Relaxed structures: amorphous SiO2/HfO2 with an oxide layer of 75% Ba and 25% Zr

Each slab has the added oxide between SiO2 below and HfO2 above. Learned potentials melted, quenched and relaxed it. DFT then relaxed only its middle, for up to 12 steps.

A slab (Ba6Hf24O106Si24Zr2), relaxed in r2SCAN:
162
Lattice="10.5 0 0 0 10.5 0 0 0 30" pbc="T T F"
O 7.487 4.775 5.374
O 4.785 4.361 5.483
O 6.222 2.207 5.646
O 2.153 3.563 5.843
O 9.976 4.324 5.807
O 9.567 6.902 5.839
Si 6.265 3.812 5.932
O 0.274 1.742 6.133
Si 8.825 5.439 6.137
O 1.538 8.068 6.059
O 9.984 9.557 6.228
O 6.051 10.086 6.206
O 8.296 1.01 6.3
Si 0.625 3.317 6.377
Si 3.409 4.463 6.366
O 2.889 5.972 6.388
O 4.306 8.141 6.463
Si 6.728 1.001 6.63
Si 10.488 8.053 6.577
Si 9.77 0.587 6.72
Si 2.859 7.511 6.827
Si 5.507 8.925 7.209
O 6.395 3.799 7.553
O 8.242 5.737 7.623
O 6.797 7.999 7.647
O 0.604 3.731 7.931
O 3.838 4.085 7.9
O 0.049 7.833 8.229
O 9.853 0.628 8.327
O 6.477 1.127 8.258
Si 7.15 6.618 8.44
O 2.609 7.785 8.411
O 4.895 9.647 8.527
Si 5.287 4.387 8.562
O 5.663 5.964 8.628
Si 1.288 8.289 9.214
Si 5.78 0.184 9.415
Si 0.505 3.417 9.519
O 1.191 9.866 9.557
Si 0.238 0.645 9.662
O 1.191 1.955 9.752
O 7.808 6.766 9.887
O 9.449 3.236 9.994
O 5.281 3.848 10.067
O 4.846 1.199 10.276
O 6.71 9.759 10.36
O 1.189 4.549 10.46
O 7.162 2.136 10.63
O 1.555 7.684 10.668
O 9.616 0.771 10.859
Si 5.604 2.486 10.921
Si 8.718 2.151 10.989
Si 8.282 6.762 11.434
Ba 4.235 6.904 11.432
O 9.795 7.227 11.62
Si 6.546 9.339 11.983
Si 1.443 4.673 12.092
O 8.208 5.257 12.057
Si 0.795 7.576 12.144
O 7.265 7.796 12.147
O 5.022 9.026 12.341
O 5.185 2.749 12.431
O 2.758 3.839 12.427
O 8.758 2.631 12.525
O 1.656 6.218 12.572
O 0.121 4.24 12.891
O 7.242 10.446 12.869
Si 8.998 4.17 13.025
O 0.863 8.708 13.214
Si 4.187 3.778 13.329
O 4.785 5.267 13.28
Ba 9.475 10.478 14.155
O 8.461 4.341 14.483
Ba 5.407 0.565 14.693
O 3.934 3.009 14.685
Ba 6.64 6.558 14.892
O 7.953 8.735 15.337
O 4.416 8.859 16.011
O 7.164 1.856 16.2
O 10.165 2.061 16.424
Zr 8.606 3.557 16.434
Ba 1.759 8.256 16.416
Ba 2.065 3.538 16.529
O 10.301 9.814 16.547
O 7.147 4.984 16.747
O 10.155 4.686 16.882
Hf 8.622 8.842 17.164
O 9.644 7.202 17.267
Si 5.289 8.697 17.344
O 6.486 9.815 17.418
O 5.91 7.198 17.524
O 2.219 1.25 17.613
Hf 0.222 0.837 17.893
Hf 6.886 1.3 18.08
O 8.689 0.212 18.342
O 7.892 3.105 18.381
Hf 6.459 5.434 18.541
O 1.494 7.082 18.54
Hf 10.443 5.841 18.564
O 4.917 4.259 18.743
O 4.377 9.024 18.68
O 5.023 1.447 18.895
O 1.332 4.32 18.863
O 1.433 9.74 18.923
Hf 3.215 0.296 19.156
O 8.287 8.387 19.293
O 8.405 5.408 19.439
O 10.344 1.921 19.648
O 7.444 1.464 20.243
O 2.919 1.827 20.344
Hf 8.425 3.25 20.339
O 6.271 6.718 20.258
Hf 1.442 8.144 20.31
Hf 4.685 3.11 20.35
Hf 1.349 3.184 20.435
Zr 8.389 10.189 20.365
O 10.285 6.877 20.477
Hf 4.747 8.056 20.55
O 3.131 7.067 20.595
Hf 8.288 7.062 20.714
O 6.584 4.003 20.884
O 3.203 9.601 20.913
O 3.156 4.195 20.996
O 10.115 4.153 21.025
O 6.617 9.391 21.018
O 10.155 9.559 21.019
O 1.376 2.962 22.596
O 4.878 2.959 22.595
O 8.373 2.961 22.594
O 1.38 8.212 22.601
O 4.874 8.21 22.594
O 8.375 8.21 22.597
O 1.376 0.24 22.793
O 4.874 0.238 22.793
O 8.375 0.237 22.791
O 1.377 5.49 22.791
O 4.876 5.487 22.789
O 8.376 5.489 22.791
Hf 3.126 4.375 23.077
Hf 6.625 4.375 23.078
Hf 10.125 4.377 23.078
Hf 3.125 9.625 23.082
Hf 6.624 9.626 23.079
Hf 10.126 9.627 23.082
Hf 1.376 1.713 24.181
Hf 4.875 1.713 24.182
Hf 8.374 1.713 24.179
Hf 1.378 6.961 24.183
Hf 4.876 6.962 24.179
Hf 8.376 6.962 24.182
O 3.124 0.566 24.608
O 6.626 0.567 24.604
O 10.125 0.568 24.606
O 3.127 3.008 24.553
O 6.626 3.01 24.555
O 10.123 3.009 24.552
O 3.127 5.814 24.604
O 6.626 5.816 24.603
O 10.127 5.816 24.605
O 3.129 8.257 24.559
O 6.623 8.259 24.554
O 10.125 8.258 24.557

A slab (Ba6Hf24O106Si24Zr2), relaxed in r2SCAN:
162
Lattice="10.5 0 0 0 10.5 0 0 0 29" pbc="T T F"
O 8.751 1.072 5.01
O 0.899 1.515 5.127
O 9.747 3.645 5.218
O 7.981 8.925 5.288
O 6.188 0.344 5.488
O 3.649 1.097 5.542
O 9.071 6.394 5.494
Si 9.928 2.061 5.598
Si 7.746 10.481 5.728
O 7.373 4.471 5.867
Si 8.949 4.845 5.999
Si 2.13 1.106 6.126
Si 8.864 7.868 6.169
O 10.311 8.581 6.248
Si 5.07 1.144 6.34
O 5.533 2.681 6.507
O 1.906 10.106 6.702
Si 6.373 3.944 7.017
O 9.815 1.931 7.227
O 8.029 0.079 7.333
O 2.064 2.247 7.259
O 5.334 5.141 7.358
Si 0.784 9.171 7.385
O 9.45 4.824 7.556
O 8.181 7.773 7.654
O 4.922 0.519 7.84
O 1.421 7.861 8.071
Si 9.256 0.728 8.166
O 7.304 3.575 8.311
O 10.433 10.126 8.398
O 3.167 4.187 8.507
Si 4.35 5.271 8.627
Si 2.384 2.801 8.722
O 3.718 6.763 8.706
Si 8.595 4.451 8.855
Si 7.911 7.297 9.19
Si 2.345 7.373 9.338
Si 4.747 0.994 9.417
O 3.292 1.74 9.546
O 8.705 1.095 9.604
O 1.137 3.152 9.613
O 8.633 5.899 9.568
O 6.448 6.815 9.768
O 9.193 3.59 10.041
O 5.821 2.045 10.058
O 4.858 4.946 10.122
O 8.487 8.487 10.079
O 1.584 6.302 10.294
O 2.652 8.647 10.272
O 4.722 10.182 10.335
Si 0.086 3.371 10.771
Si 6.061 5.646 10.914
Si 9.002 1.175 11.184
Si 3.592 9.499 11.293
O 6.792 4.238 11.4
O 10.399 1.94 11.493
Si 6.37 2.608 11.514
Si 8.366 8.794 11.672
O 0.487 4.507 11.829
O 9.169 10.212 11.811
O 7.798 1.936 11.891
Si 1.632 5.786 11.873
O 6.811 9.123 11.995
O 2.719 10.486 12.155
O 3.015 5.136 12.316
O 6.04 6.498 12.3
O 4.352 8.436 12.317
O 5.392 2.087 12.685
Ba 2.797 2.526 12.674
O 8.958 7.729 12.655
Si 5.881 8.086 12.795
O 1.152 6.828 12.988
Ba 0.649 9.457 13.357
Ba 8.799 5.375 13.607
O 0.784 1.545 14.012
Ba 3.434 6.796 14.348
O 6.861 3.473 14.372
O 6.071 8.075 14.378
Zr 6.027 1.655 14.759
O 7.607 0.444 15.289
O 3.93 2.054 15.254
Si 0.569 2.381 15.331
O 1.365 3.858 15.306
O 2.283 9.155 15.267
O 4.428 4.773 15.645
O 5.089 10.289 15.629
O 7.736 5.774 15.888
Hf 3.204 0.139 16.038
O 9.609 2.451 15.987
Hf 6.357 4.435 16.055
Hf 6.863 9.147 16.114
O 1.608 1.666 16.441
Hf 3.024 3.569 16.454
O 8.536 8.186 16.624
O 6.459 2.494 16.714
Ba 0.859 7.219 17.039
Hf 8.313 1.457 17.218
O 2.798 5.236 17.718
O 6.038 7.948 17.671
O 6.948 10.426 17.78
O 6.143 5.321 17.931
O 9.61 5.597 17.881
Hf 7.879 6.605 17.902
O 3.14 7.882 17.88
O 9.944 0.383 18.021
O 2.766 10.485 17.979
O 3.164 2.729 18.322
Hf 1.242 1.323 18.48
Hf 4.545 6.609 18.459
O 8.442 2.835 18.636
O 0.853 8.413 19.226
O 0.783 3.038 19.28
O 8.155 8.16 19.317
Ba 5.919 2.862 19.483
Hf 2.463 4.312 19.547
Zr 9.589 4.372 19.467
Hf 2.875 9.128 19.507
Hf 6.312 9.393 19.504
Hf 9.667 9.454 19.587
O 4.649 8.001 19.895
O 4.627 0.074 19.959
O 4.247 5.263 19.974
O 0.936 5.459 20.034
O 8.014 5.461 19.972
O 7.935 0.126 20.108
O 1.11 0.214 20.089
O 2.728 4.169 21.676
O 6.229 4.17 21.674
O 9.736 4.176 21.679
O 2.73 9.421 21.672
O 6.234 9.419 21.672
O 9.729 9.425 21.674
O 2.731 1.446 21.869
O 6.233 1.446 21.868
O 9.731 1.454 21.865
O 2.731 6.695 21.87
O 6.233 6.696 21.869
O 9.733 6.702 21.868
Hf 0.979 0.335 22.154
Hf 4.481 0.333 22.156
Hf 7.983 0.334 22.157
Hf 0.981 5.583 22.163
Hf 4.481 5.582 22.159
Hf 7.983 5.585 22.158
Hf 2.73 2.918 23.259
Hf 6.232 2.917 23.258
Hf 9.732 2.919 23.26
Hf 2.732 8.169 23.256
Hf 6.233 8.169 23.257
Hf 9.732 8.172 23.258
O 0.982 4.213 23.639
O 4.48 4.211 23.632
O 7.979 4.212 23.63
O 0.98 9.464 23.627
O 4.481 9.462 23.628
O 7.98 9.462 23.633
O 0.979 1.77 23.683
O 4.482 1.77 23.682
O 7.983 1.77 23.685
O 0.982 7.023 23.686
O 4.482 7.021 23.683
O 7.983 7.02 23.685

A slab (Ba6Hf24O106Si24Zr2), relaxed in r2SCAN:
162
Lattice="10.5 0 0 0 10.5 0 0 0 30" pbc="T T F"
O 8.5 3.417 5.082
O 6.526 1.433 5.6
Si 7.221 2.867 6.001
O 3.839 0.305 6.17
O 5.876 3.805 6.214
Si 9.366 3.855 6.471
Si 5.399 0.698 6.566
O 9.153 5.465 6.623
O 0.466 3.497 6.691
O 6.089 9.77 6.834
O 1.533 9.385 7.021
Si 2.679 0.043 7.317
O 3.312 3.668 7.314
O 8.234 2.994 7.353
O 7.688 7.738 7.412
O 1.906 1.447 7.549
Si 4.943 3.433 7.525
Si 1.785 3.06 7.616
Si 8.811 6.591 7.744
O 5.182 1.82 7.757
O 10.291 7.312 7.937
Si 6.584 8.789 8.001
Si 1.046 8.331 8.2
O 2.461 7.602 8.643
O 5.242 8.067 8.624
O 5.672 4.279 8.704
O 3.459 9.999 8.664
O 8.081 5.749 8.942
O 1.367 3.552 9.113
O 7.314 9.8 9.05
Si 3.756 8.474 9.195
O 0.505 9.265 9.414
Si 6.859 4.886 9.659
O 7.577 3.689 10.467
Si 1.648 4.042 10.607
Si 7.539 9.6 10.645
O 1.622 5.676 10.699
O 6.087 5.808 10.754
O 3.695 8.426 10.775
Si 0.1 9.237 10.964
O 7.009 8.158 11.102
O 9.071 9.655 11.14
O 3.022 3.471 11.17
O 6.671 0.221 11.35
O 0.16 7.711 11.526
O 9.088 1.724 11.604
O 0.494 3.6 11.626
O 4.602 1.652 11.797
Si 8.155 2.959 11.776
Si 6.434 6.888 11.922
Si 1.168 6.55 11.966
O 1.028 10.101 11.966
Si 3.701 8.108 12.343
Si 5.959 1.137 12.434
Si 3.511 2.64 12.489
O 2.464 7.127 12.744
O 5.06 7.363 12.708
O 6.888 2.448 12.761
O 8.82 4.02 12.882
O 2.363 1.549 12.97
Si 10.438 4.117 13.056
O 0.375 5.728 13.14
O 7.372 6.368 13.074
O 3.434 9.518 13.087
Si 2.105 10.475 13.151
O 4.025 3.605 13.635
O 5.703 0.298 13.772
Ba 9.497 1.064 13.915
O 0.497 3.39 14.332
Ba 8.924 7.521 14.553
O 1.469 10.118 14.599
Ba 6.434 4.373 14.704
O 7.856 9.745 14.737
Si 6.405 10.25 15.129
Ba 2.712 5.242 15.245
O 3.68 0.992 15.575
O 3.479 7.628 15.773
O 5.463 9.221 15.947
O 8.422 3.176 15.982
Zr 3.093 9.487 16.021
O 6.371 1.143 16.086
O 7.319 6.716 16.318
Ba 1.157 2.02 16.543
Si 4.799 1.587 16.566
O 4.824 3.162 16.746
O 4.73 5.569 16.91
Zr 5.572 7.326 17.09
O 9.004 0.256 17.162
O 1.373 4.5 17.355
O 1.78 9.802 17.43
Hf 8.073 2.035 17.468
O 4.564 0.741 17.92
Ba 9.043 5.203 17.918
O 4.246 8.361 18.436
O 9.602 2.722 18.545
Hf 5.07 4.388 18.549
O 6.805 3.318 18.597
O 6.841 8.611 18.73
O 10.182 8.442 18.787
Hf 8.59 9.716 18.79
O 1.502 1.582 18.975
O 6.065 6.16 19.014
O 3.509 3.226 19.111
O 7.158 0.724 19.18
Hf 1.959 4.594 19.199
Hf 5.285 10.072 19.297
Hf 1.224 10.071 19.351
O 3.39 5.935 19.562
O 0.498 5.802 19.711
O 9.822 0.284 19.927
O 3.24 10.066 19.888
Hf 3.396 7.809 20.218
O 8.499 6.157 20.334
Hf 10.395 2.136 20.43
Hf 6.925 7.293 20.429
Hf 3.092 1.679 20.503
Hf 6.714 2.38 20.491
Hf 10.134 7.329 20.501
O 5.097 1.044 20.7
O 5.349 3.762 20.844
O 1.501 8.395 20.759
O 1.513 3.43 20.883
O 5.172 8.521 20.912
O 8.445 8.689 20.86
O 8.575 3.076 20.971
O 1.445 0.757 21.197
O 3.309 2.245 22.569
O 6.806 2.249 22.572
O 10.312 2.253 22.568
O 3.311 7.497 22.561
O 6.811 7.501 22.565
O 10.31 7.503 22.569
O 3.31 4.771 22.757
O 6.812 4.776 22.759
O 10.309 4.78 22.766
O 3.312 10.024 22.763
O 6.812 10.028 22.758
O 10.312 10.029 22.755
Hf 1.561 8.911 23.047
Hf 5.062 8.91 23.047
Hf 8.562 8.912 23.047
Hf 1.557 3.661 23.051
Hf 5.06 3.656 23.05
Hf 8.561 3.663 23.053
Hf 10.312 0.996 24.149
Hf 3.312 6.245 24.144
Hf 6.812 6.247 24.148
Hf 3.311 0.994 24.154
Hf 6.812 0.994 24.153
Hf 10.311 6.25 24.154
O 1.557 2.288 24.526
O 5.056 2.289 24.529
O 8.563 2.288 24.523
O 1.563 7.54 24.52
O 5.06 7.539 24.519
O 8.56 7.542 24.521
O 1.563 5.099 24.577
O 5.061 5.098 24.571
O 8.559 5.1 24.582
O 1.56 10.346 24.576
O 5.064 10.348 24.575
O 8.562 10.346 24.575

A slab (Ba6Hf24O106Si24Zr2), relaxed in r2SCAN:
162
Lattice="10.5 0 0 0 10.5 0 0 0 29" pbc="T T F"
O 1.021 2.878 5.034
O 8.848 3.365 5.014
O 9.662 0.844 5.164
O 3.728 3.622 5.199
O 1.872 5.429 5.221
O 8.555 5.945 5.243
O 8.934 8.699 5.161
O 5.6 1.878 5.502
O 6.349 4.383 5.495
Si 10.038 2.383 5.554
Si 2.183 3.877 5.629
Si 7.954 4.515 5.76
O 3.03 7.819 5.848
Si 5.149 3.364 5.947
Si 8.817 10.15 5.896
Si 9.135 7.288 5.963
O 4.617 9.996 6.016
O 7.244 10.468 6.013
O 0.26 7.228 6.14
Si 1.817 6.752 6.176
Si 5.798 0.552 6.392
Si 4.233 8.568 6.683
O 5.679 7.827 6.878
O 10.024 2.492 7.181
O 2.139 3.711 7.25
O 8.223 7.359 7.322
O 8.171 4.303 7.375
O 9.385 9.998 7.397
O 4.959 3.397 7.575
O 2.187 6.271 7.687
O 5.723 0.973 7.974
Si 6.803 7.678 8.047
Si 9.48 3.697 8.123
O 0.044 4.913 8.226
O 3.749 8.803 8.197
O 1.15 9.013 8.194
Si 1.66 4.864 8.282
Si 5.065 2.26 8.704
Si 10.202 9.527 8.678
O 3.532 1.771 8.838
O 7.027 8.948 9.031
O 6.339 6.457 9.05
Si 2.483 9.034 9.141
O 1.179 2.259 9.613
O 9.172 2.933 9.563
O 10.14 0.316 9.664
O 9.512 8.448 9.697
O 2.197 4.69 9.811
Si 2.577 1.536 10.059
Si 10.245 1.841 10.136
O 5.728 2.674 10.057
O 2.396 10.385 10.091
O 2.358 7.869 10.256
Si 7.999 8.801 10.354
Si 6.165 6.698 10.652
O 4.936 7.724 10.917
O 7.544 7.425 11.139
O 8.047 10.03 11.315
O 2.903 2.22 11.464
O 5.921 5.366 11.532
Si 3.424 7.615 11.501
Ba 7.146 1.852 11.725
O 10.141 1.81 11.755
Zr 2.56 4.258 11.762
O 3.189 6.143 12.081
Ba 0.567 9.331 12.076
O 3.069 8.693 12.61
O 0.946 4.585 12.967
Si 5.488 4.876 13.03
O 4.168 3.976 13.091
Si 10.049 1.698 13.413
O 6.741 3.958 13.595
O 9.024 0.564 13.77
O 9.462 3.145 13.876
O 1.055 1.434 13.983
Si 10.388 4.442 14.158
O 5.619 6.096 14.165
O 9.35 5.705 14.517
O 1.084 9.359 14.588
Si 1.697 0.29 15.033
Hf 7.315 5.359 15.035
Ba 3.515 8.082 14.965
O 3.296 0.334 15.099
Ba 5.392 1.803 15.549
O 0.489 4.344 15.658
Ba 9.102 9.468 15.673
O 7.779 7.024 16.202
O 6.944 4.115 16.449
O 1.66 6.779 16.383
O 6.848 0.043 16.467
O 1.088 0.595 16.534
Hf 10.304 6.079 16.612
Ba 2.413 3.719 17.062
O 10.363 7.754 17.847
O 3.598 1.656 17.951
O 8.787 5.426 18.024
O 6.058 2.159 18.088
O 3.514 5.731 18.125
O 8.572 1.962 18.204
Hf 7.379 7.244 18.167
Zr 7.18 0.356 18.349
Hf 2.003 0.52 18.321
O 0.791 5.274 18.327
O 2.83 8.995 18.253
O 8.33 9.094 18.25
Hf 2.016 7.079 18.431
Hf 7.304 3.753 18.46
O 5.734 8.302 18.509
O 6.29 5.641 18.708
O 1.034 2.277 18.837
O 0.451 10.416 19.486
Hf 9.81 8.825 19.649
O 5.688 0.183 19.747
Hf 9.865 1.788 19.707
Hf 4.658 2.003 19.666
Hf 4.579 5.303 19.75
Hf 9.909 5.606 19.742
Hf 4.355 9.077 19.686
O 5.929 3.635 20.011
O 3.385 3.689 20.136
O 8.872 3.747 20.095
O 8.48 7.126 20.08
O 0.692 7.235 20.098
O 8.551 0.185 20.207
O 3.202 0.301 20.182
O 3.518 7.196 20.188
O 4.495 1.954 21.841
O 9.742 1.951 21.821
O 9.742 5.446 21.825
O 4.493 5.452 21.84
O 4.495 8.947 21.839
O 9.743 8.951 21.823
O 1.967 1.95 22.028
O 7.213 1.947 22.025
O 1.968 5.446 22.031
O 7.213 5.448 22.018
O 7.214 8.947 22.015
O 1.969 8.951 22.03
Hf 3.083 0.2 22.323
Hf 8.331 0.197 22.302
Hf 3.085 3.697 22.326
Hf 8.331 3.698 22.303
Hf 3.086 7.199 22.323
Hf 8.333 7.197 22.303
Hf 0.49 1.947 23.411
Hf 5.75 1.946 23.422
Hf 0.494 5.445 23.413
Hf 5.75 5.447 23.42
Hf 0.494 8.948 23.411
Hf 5.751 8.945 23.418
O 1.639 0.198 23.844
O 4.454 0.2 23.794
O 6.897 0.192 23.836
O 9.698 0.203 23.776
O 1.642 3.695 23.847
O 4.455 3.701 23.8
O 6.898 3.698 23.836
O 9.7 3.697 23.778
O 1.64 7.198 23.84
O 4.454 7.199 23.799
O 6.899 7.197 23.834
O 9.701 7.198 23.777

A slab (Ba6Hf24O106Si24Zr2), relaxed in r2SCAN:
162
Lattice="10.5 0 0 0 10.5 0 0 0 30" pbc="T T F"
O 0.058 4.29 5.36
O 0.013 8.662 5.352
O 8.322 10.027 5.431
O 9.067 2.102 5.468
O 1.52 6.485 5.603
O 8.272 7.332 5.626
O 6.614 1.457 5.75
O 2.605 4.09 5.725
O 2.578 8.879 5.692
O 8.034 4.657 5.822
Si 9.26 3.594 6.029
Si 9.034 8.709 6.002
Si 8.101 0.973 6.105
Si 1.323 4.971 6.1
Si 1.286 8.006 6.08
O 4.821 10.1 6.115
O 4.25 2.17 6.209
O 4.728 7.453 6.246
O 4.949 4.838 6.548
Si 3.943 8.838 6.542
Si 5.319 1.043 6.605
Si 3.852 3.66 6.637
Si 8.076 6.075 6.629
Si 5.199 6.271 7.252
O 6.773 6.34 7.513
O 9.481 3.463 7.646
O 9.126 8.83 7.626
O 8.233 0.871 7.728
O 1.112 4.947 7.728
O 9.29 6.03 7.711
O 1.049 8.034 7.693
O 3.565 8.89 8.121
O 5.707 0.946 8.195
O 3.523 3.583 8.198
Si 10.117 4.784 8.35
Si 10.39 8.672 8.629
O 4.507 6.543 8.699
Si 7.152 0.854 8.947
O 1.491 1.993 8.974
O 0.331 10.118 9.266
Si 2.772 2.852 9.428
Si 3.842 7.88 9.37
O 9.902 7.745 9.823
O 7.288 2.16 9.895
O 10.333 4.722 9.941
O 7.345 10.062 9.887
Si 0.66 1.02 9.996
O 2.367 7.714 10.024
O 3.786 1.863 10.271
O 9.826 1.815 10.438
O 2.266 3.922 10.548
O 4.826 8.245 10.594
Si 8.397 2.122 11.117
Si 0.914 4.623 11.184
O 1.599 0.892 11.318
Si 9.661 7.813 11.421
Si 7.441 9.961 11.526
Si 1.954 7.54 11.575
Si 3.188 1.137 11.681
Ba 5.292 3.888 11.785
O 1.614 5.971 11.779
O 9.297 6.34 11.843
O 8.056 3.452 11.904
O 8.533 8.844 11.895
O 0.601 8.324 12.03
O 8.033 0.873 12.082
O 3.7 10.178 12.076
Si 4.635 8.796 12.164
O 6.043 9.754 12.209
O 0.225 3.987 12.49
O 3.156 7.884 12.557
O 3.547 2.192 12.822
O 6.895 5.727 12.939
Zr 8.881 4.888 13.109
O 5.313 7.911 13.47
Si 5.778 6.396 13.886
O 4.539 5.347 13.98
O 9.766 6.129 14.61
Ba 2.025 6.175 14.729
O 8.016 4.064 14.949
Ba 2.282 2.351 15.055
O 6.418 6.57 15.382
O 10.459 2.11 15.685
Zr 8.389 6.131 16.01
Ba 4.998 9.287 16.041
Hf 8.855 2.871 16.343
Ba 10.256 9.986 16.304
O 2.857 7.834 16.428
O 8.169 0.964 16.541
Ba 5.169 4.515 16.519
O 3.236 0.58 16.584
O 2.63 4.337 16.624
O 8.56 7.995 16.723
O 9.158 4.745 17.273
O 6.882 2.905 17.777
O 7.099 6.04 18.008
Hf 2.633 7.729 18.341
O 6.776 9.734 18.256
O 3.937 5.996 18.396
O 1.365 9.393 18.357
Hf 2.877 0.511 18.497
Hf 7.735 1.079 18.522
O 1.21 6.238 18.521
Hf 7.638 7.92 18.548
O 1.874 2.348 18.572
Hf 2.273 4.479 18.609
O 9.119 2.669 18.724
O 4.029 9.158 18.721
Hf 7.779 4.328 18.949
O 9.607 0.274 19.017
O 4.539 1.023 19.379
O 9.355 7.855 19.48
O 0.569 4.204 19.769
Hf 0.259 2.208 19.899
O 6.119 7.783 19.892
Hf 5.494 9.877 20.09
O 6.251 4.418 20.217
Hf 4.935 6.043 20.193
Hf 10.449 6.171 20.245
Hf 0.187 9.456 20.159
O 7.07 0.756 20.414
O 3.305 4.534 20.439
O 1.571 0.47 20.453
O 1.193 7.833 20.633
O 8.731 4.875 20.66
O 3.632 7.269 20.968
O 9.46 1.97 21.518
O 1.438 2.554 21.746
O 4.361 10.172 21.754
O 1.098 5.723 21.904
O 9.395 6.862 21.943
O 9.567 9.692 21.999
O 5.978 6.076 22.059
O 6.883 9.45 22.14
Hf 2.772 0.899 22.34
Hf 2.486 4.245 22.305
Hf 7.47 4.557 22.326
Hf 7.912 0.796 22.408
O 6.775 2.635 22.48
Hf 2.378 7.506 22.562
O 1.92 9.475 22.676
O 3.799 2.795 22.832
Hf 8.05 7.979 23.087
Hf 10.47 2.481 23.25
O 3.414 5.701 23.311
O 9.103 3.976 23.372
Hf 10.258 5.789 23.468
Hf 5.258 9.616 23.543
Hf 0.142 9.759 23.709
O 7.98 6.052 23.774
O 3.961 8.029 23.769
O 9.292 0.937 23.916
O 1.29 1.031 23.861
Hf 5.385 2.386 23.913
O 1.066 4.169 23.893
Hf 5.268 6.289 23.874
O 6.576 0.696 24.034
O 0.841 7.449 23.953
O 4.063 0.678 24.073
O 6.346 8.002 24.307
O 5.715 4.336 24.388
O 9.109 8.737 24.48

A slab (Ba6Hf24O106Si24Zr2), relaxed in r2SCAN:
162
Lattice="10.5 0 0 0 10.5 0 0 0 29" pbc="T T F"
O 4.976 3.59 5.016
O 7.311 4.863 5.068
O 5.118 6.359 5.077
O 6.064 8.851 5.129
O 5.819 0.955 5.218
O 8.28 0.032 5.349
O 8.697 2.614 5.323
O 0.345 1.408 5.395
O 3.318 1.573 5.495
Si 5.746 4.946 5.533
O 3.46 8.271 5.732
Si 4.845 2.131 5.769
O 9.864 5.05 5.826
Si 5.002 7.804 5.806
Si 6.719 10.214 5.753
Si 9.296 1.217 5.899
Si 8.514 4.124 5.88
Si 1.825 1.175 6.073
O 1.703 10.051 6.078
O 1.164 7.209 6.284
Si 2.095 8.552 6.559
Si 0.31 5.913 6.858
O 5.679 4.941 7.166
O 5.481 2.404 7.279
O 1.847 2.175 7.361
O 7.958 3.794 7.377
O 5.318 7.782 7.406
O 6.62 9.999 7.391
O 9.252 0.925 7.528
O 1.253 4.799 7.59
Si 6.4 3.652 7.85
O 9.771 6.56 7.883
O 2.117 8.838 8.157
Si 1.799 3.466 8.339
Si 5.643 9.071 8.34
O 8.858 8.914 8.557
O 4.357 10.012 8.658
Si 9.008 0.011 8.811
O 3.228 3.702 8.948
Si 9.46 7.52 9.138
Si 2.918 9.553 9.347
O 0.838 2.765 9.549
O 6.382 3.715 9.458
O 10.318 0.211 9.7
O 7.722 0.483 9.652
O 6.288 8.854 9.814
O 2.266 0.453 9.911
O 0.414 7.609 9.856
Ba 4.422 1.911 9.98
Si 0.847 1.299 10.242
O 8.419 6.919 10.217
O 3.343 8.624 10.572
Si 7.2 9.872 10.773
O 2.247 5.822 10.851
Si 6.287 4.297 10.995
O 4.895 5.091 11.128
Si 0.958 6.761 11.117
O 7.624 4.95 11.527
O 6.229 0.411 11.647
O 10.227 5.9 11.713
Si 8.601 6.255 11.719
O 0.635 1.407 11.839
O 8.264 9.282 11.752
O 6.055 2.946 11.883
Si 3.487 5.475 11.881
O 8.532 1.958 12.051
O 1.442 7.979 12.111
Si 3.055 8.349 12.177
Si 6.985 1.68 12.423
O 3.82 6.939 12.575
Si 9.956 1.892 12.907
O 3.016 4.321 12.898
O 8.301 6.866 13.158
O 3.4 9.515 13.156
O 10.358 3.354 13.442
Ba 10.102 8.861 13.728
O 6.683 1.547 13.961
O 9.787 0.862 14.124
O 1.202 6.42 14.238
Zr 1.297 4.531 14.321
Ba 5.58 9.4 14.449
Ba 4.662 3.057 14.939
O 2.858 4.83 15.602
Ba 8.3 6.01 15.636
Zr 2.454 6.824 15.932
Ba 8.157 1.793 16.007
O 0.188 4.441 16.116
O 5.561 0.925 16.215
O 4.108 7.83 16.173
O 0.795 8.054 16.251
O 6.478 4.216 16.441
O 6.835 8.006 16.38
O 1.887 6.252 17.848
Hf 5.545 8.068 17.805
O 4.242 2.793 17.977
Hf 5.325 0.931 18.119
O 1.564 2.574 18.06
O 9.578 2.714 18.096
Hf 0.511 4.433 18.076
O 9.718 6.245 18.057
O 4.242 9.686 18.075
O 9.59 9.749 18.094
Hf 5.662 4.255 18.236
O 4.793 6.133 18.206
Hf 0.503 8.078 18.185
O 1.583 9.898 18.171
Hf 0.434 0.977 18.645
O 6.749 10.089 18.565
O 6.764 2.336 18.663
O 7.221 7.685 19.203
O 7.271 4.702 19.383
Hf 2.967 2.76 19.626
O 1.927 4.537 19.649
Hf 3.196 6.231 19.576
Hf 8.291 9.514 19.576
Hf 8.373 2.901 19.66
Hf 8.516 6.259 19.663
O 1.895 7.907 19.71
Hf 3.008 9.673 19.659
O 4.306 1 20.048
O 1.735 1.026 20.108
O 9.343 0.975 20.064
O 4.415 4.387 20.102
O 9.724 4.465 20.069
O 4.378 7.991 20.093
O 9.672 7.984 20.097
O 3.212 6.217 21.748
O 8.459 6.222 21.748
O 3.209 9.734 21.746
O 8.458 9.733 21.745
O 3.209 2.724 21.754
O 8.46 2.72 21.753
O 5.735 2.719 21.942
O 0.482 6.22 21.946
O 5.733 6.215 21.949
O 0.482 9.724 21.942
O 5.731 9.719 21.946
O 0.485 2.723 21.952
Hf 4.616 0.97 22.234
Hf 9.866 0.972 22.237
Hf 4.616 4.466 22.239
Hf 9.868 4.469 22.24
Hf 4.622 7.968 22.236
Hf 9.869 7.972 22.233
Hf 1.953 2.721 23.34
Hf 7.2 2.717 23.335
Hf 1.954 6.22 23.331
Hf 7.204 6.216 23.334
Hf 1.953 9.724 23.33
Hf 7.205 9.721 23.331
O 3.242 0.972 23.708
O 8.491 0.969 23.709
O 3.244 4.471 23.712
O 8.492 4.471 23.708
O 3.246 7.973 23.701
O 8.496 7.973 23.702
O 0.8 0.97 23.764
O 6.049 0.97 23.76
O 0.804 4.473 23.766
O 6.052 4.465 23.764
O 0.807 7.972 23.754
O 6.057 7.967 23.76
